Relaxed crystal structures

K3AgSe (Pnma), relaxed in r2SCAN+rVV10:
{"group": "Pnma", "cell": {"a": 8.742, "b": 11.769, "c": 8.145}, "sites": [["Ag", "4c", 0.0822, 0.25, 0.9691], ["Se", "4b", 0, 0, 0.5], ["K", "4c", 0.4469, 0.25, 0.1293], ["K", "8d", 0.3086, 0.0627, 0.6837]]}

PdAg2Se (Cmcm), relaxed in r2SCAN+rVV10:
{"group": "Cmcm", "cell": {"a": 8.09, "b": 6.239, "c": 5.733}, "sites": [["Pd", "4a", 0, 0, 0], ["Se", "4c", 0, 0.3154, 0.25], ["Ag", "8g", 0.1874, 0.687, 0.25]]}

LaAgSe (Pnma), relaxed in r2SCAN:
{"group": "Pnma", "cell": {"a": 8.575, "b": 5.696, "c": 6.625}, "sites": [["La", "4c", 0.3243, 0.25, 0.163], ["Se", "4c", 0.1404, 0.25, 0.5536], ["Ag", "4c", 0.001, 0.25, 0.9382]]}

YAgSe (Pnma), relaxed in r2SCAN+rVV10:
{"group": "Pnma", "cell": {"a": 8.062, "b": 5.377, "c": 6.522}, "sites": [["Y", "4c", 0.323, 0.25, 0.1783], ["Se", "4c", 0.1354, 0.25, 0.5523], ["Ag", "4c", 0.0043, 0.25, 0.9345]]}

AgInSe2 (I-42d), relaxed in r2SCANh:
{"group": "I-42d", "cell": {"a": 6.152, "c": 11.828}, "sites": [["Ag", "4a", 0, 0, 0], ["In", "4b", 0, 0, 0.5], ["Se", "8d", 0.2589, 0.25, 0.125]]}

AgInSe2 (P-4m2), relaxed in r2SCANh:
{"group": "P-4m2", "cell": {"a": 4.203, "c": 6.319}, "sites": [["Ag", "1a", 0, 0, 0], ["In", "1c", 0.5, 0.5, 0.5], ["Se", "2g", 0, 0.5, 0.2557]]}

TlAgSe2 (Pna21), relaxed in r2SCAN+rVV10:
{"group": "Pna2_1", "cell": {"a": 7.481, "b": 8.655, "c": 7.098}, "sites": [["Tl", "4a", 0.0785, 0.1262, 0], ["Ag", "4a", 0.0901, 0.624, 0.0035], ["Se", "4a", 0.0808, 0.1314, 0.3787], ["Se", "4a", 0.0836, 0.6184, 0.3735]]}
